Relaxed structures from a DFT study of Mn at the coincidence interface of Mo(110) with Ta-terminated WC-type TaN(0001)

They can include metastable forms and reference structures, such as a clean host or a free molecule. Learned potentials proposed many of the starting structures, and made any amorphous part.

A slab (MnMo90N42Ta56, net moment 1.9 μB), relaxed in r2SCAN with the first 43 atoms held:
189
Lattice="0 7.7175 0 -13.6428 0 0 0 0 35.09" pbc="T T F"
N -2.921 0.584 13.675
N -5.828 1.098 13.682
N -8.746 1.564 13.696
N -11.68 2.104 13.707
N -0.978 2.755 13.675
N -3.889 3.339 13.678
N -6.8 3.826 13.684
N -9.723 4.302 13.704
N -12.662 4.89 13.697
N -1.952 5.534 13.675
N -4.857 6.083 13.681
N -7.773 6.551 13.688
N -10.701 7.053 13.709
N 0 7.683 13.682
Ta -1.297 1.133 15.141
Ta -12.984 3.204 15.148
Ta -2.275 3.939 15.149
Ta -0.32 6.031 15.143
Ta -11.999 0.39 15.154
Ta -4.219 1.757 15.163
Ta -7.124 2.152 15.162
Ta -10.029 2.562 15.171
Ta -5.192 4.478 15.163
Ta -8.088 4.849 15.164
Ta -11.01 5.319 15.166
Ta -3.247 6.723 15.158
Ta -6.16 7.177 15.162
Ta -9.056 7.554 15.168
Mo -5.319 0.777 17.499
Mo -13.533 0.854 17.535
Mo -8.064 0.914 17.482
Mo -10.793 0.975 17.549
Mo -6.231 3.389 17.485
Mo -0.805 3.413 17.541
Mo -8.98 3.528 17.492
Mo -4.416 5.9 17.528
Mo -7.147 6.01 17.481
Mo -9.89 6.125 17.516
Mo -2.626 0.784 17.587
Mo -3.522 3.332 17.566
Mo -11.696 3.512 17.573
Mo -12.614 6.034 17.56
Mo -1.721 5.962 17.573
Mn -13.596 0.059 4.335
Ta -11.983 0.51 6.519
Ta -1.306 1.073 6.514
Ta -4.213 1.628 6.5
Ta -7.13 2.177 6.503
Ta -10.053 2.724 6.505
Ta -12.987 3.243 6.488
Ta -2.264 3.824 6.5
Ta -5.183 4.389 6.5
Ta -8.115 4.926 6.503
Ta -11.052 5.478 6.494
Ta -0.31 6.006 6.5
Ta -3.22 6.589 6.488
Ta -6.154 7.135 6.501
Ta -9.076 7.681 6.504
N -2.925 0.522 7.972
N -5.836 1.073 7.968
N -8.755 1.615 7.971
N -11.675 2.173 7.977
N -0.963 2.732 7.974
N -3.89 3.281 7.967
N -6.811 3.827 7.968
N -9.733 4.37 7.968
N -12.649 4.911 7.966
N -1.947 5.477 7.968
N -4.86 6.036 7.963
N -7.782 6.579 7.97
N -10.693 7.118 7.978
N -13.629 7.678 7.968
Ta -12.006 0.505 9.385
Ta -1.288 1.069 9.379
Ta -4.215 1.626 9.379
Ta -7.137 2.167 9.381
Ta -10.058 2.709 9.386
Ta -12.981 3.265 9.38
Ta -2.264 3.829 9.379
Ta -5.188 4.38 9.377
Ta -8.11 4.919 9.382
Ta -11.032 5.464 9.383
Ta -0.313 6.025 9.376
Ta -3.239 6.587 9.376
Ta -6.161 7.132 9.379
Ta -9.083 7.671 9.385
N -2.914 0.534 10.82
N -5.835 1.075 10.823
N -8.757 1.603 10.832
N -11.682 2.153 10.831
N -0.964 2.728 10.822
N -3.889 3.29 10.82
N -6.809 3.823 10.825
N -9.733 4.355 10.832
N -12.657 4.915 10.826
N -1.939 5.491 10.819
N -4.861 6.043 10.82
N -7.782 6.57 10.828
N -10.706 7.11 10.833
N -13.632 7.68 10.822
Ta -12.009 0.488 12.272
Ta -1.292 1.083 12.262
Ta -4.215 1.649 12.265
Ta -7.134 2.166 12.27
Ta -10.059 2.683 12.277
Ta -12.984 3.258 12.269
Ta -2.267 3.85 12.262
Ta -5.188 4.398 12.266
Ta -8.109 4.907 12.272
Ta -11.034 5.44 12.275
Ta -0.317 6.03 12.264
Ta -3.241 6.611 12.263
Ta -6.16 7.142 12.268
Ta -9.083 7.651 12.275
Mo -4.436 2.127 19.746
Mo -9.878 2.175 19.734
Mo -7.157 2.154 19.708
Mo -10.791 4.749 19.747
Mo -8.064 4.738 19.711
Mo -5.344 4.707 19.73
Mo -8.97 7.317 19.721
Mo -6.25 7.288 19.715
Mo -1.695 2.131 19.784
Mo -12.62 2.167 19.781
Mo -13.528 4.728 19.797
Mo -2.608 4.698 19.769
Mo -11.708 7.319 19.761
Mo -3.523 7.269 19.759
Mo -0.789 7.287 19.798
Mo -13.521 0.866 21.991
Mo -10.79 0.874 21.974
Mo -8.068 0.87 21.955
Mo -5.347 0.857 21.962
Mo -2.62 0.86 21.989
Mo -11.697 3.443 21.983
Mo -8.975 3.446 21.959
Mo -6.255 3.434 21.956
Mo -3.529 3.428 21.981
Mo -0.794 3.438 21.993
Mo -12.607 6.012 21.989
Mo -9.883 6.021 21.966
Mo -7.162 6.011 21.953
Mo -4.437 6 21.971
Mo -1.709 6.009 21.993
Mo -12.613 2.153 24.213
Mo -9.883 2.153 24.203
Mo -7.158 2.154 24.198
Mo -4.434 2.155 24.204
Mo -1.702 2.153 24.215
Mo -13.523 4.725 24.214
Mo -10.793 4.726 24.208
Mo -8.066 4.727 24.198
Mo -5.343 4.727 24.201
Mo -2.613 4.725 24.213
Mo -11.703 7.298 24.212
Mo -8.974 7.299 24.199
Mo -6.252 7.3 24.199
Mo -3.524 7.299 24.209
Mo -0.791 7.298 24.215
Mo -10.791 0.866 26.447
Mo -8.067 0.867 26.441
Mo -5.343 0.866 26.443
Mo -2.616 0.867 26.449
Mo -11.701 3.439 26.45
Mo -8.975 3.44 26.442
Mo -6.251 3.439 26.441
Mo -3.526 3.439 26.447
Mo -9.883 6.012 26.445
Mo -7.159 6.012 26.44
Mo -4.435 6.011 26.445
Mo -13.524 0.866 26.453
Mo -0.793 3.439 26.452
Mo -12.612 6.012 26.452
Mo -1.704 6.012 26.451
Mo -9.883 2.149 28.572
Mo -12.614 2.151 28.574
Mo -7.158 2.153 28.57
Mo -4.432 2.159 28.573
Mo -1.702 2.157 28.575
Mo -13.525 4.725 28.575
Mo -10.793 4.722 28.573
Mo -8.066 4.724 28.57
Mo -5.341 4.73 28.571
Mo -2.612 4.731 28.574
Mo -11.703 7.295 28.573
Mo -8.974 7.295 28.571
Mo -6.25 7.301 28.57
Mo -3.522 7.304 28.574
Mo -0.792 7.3 28.575
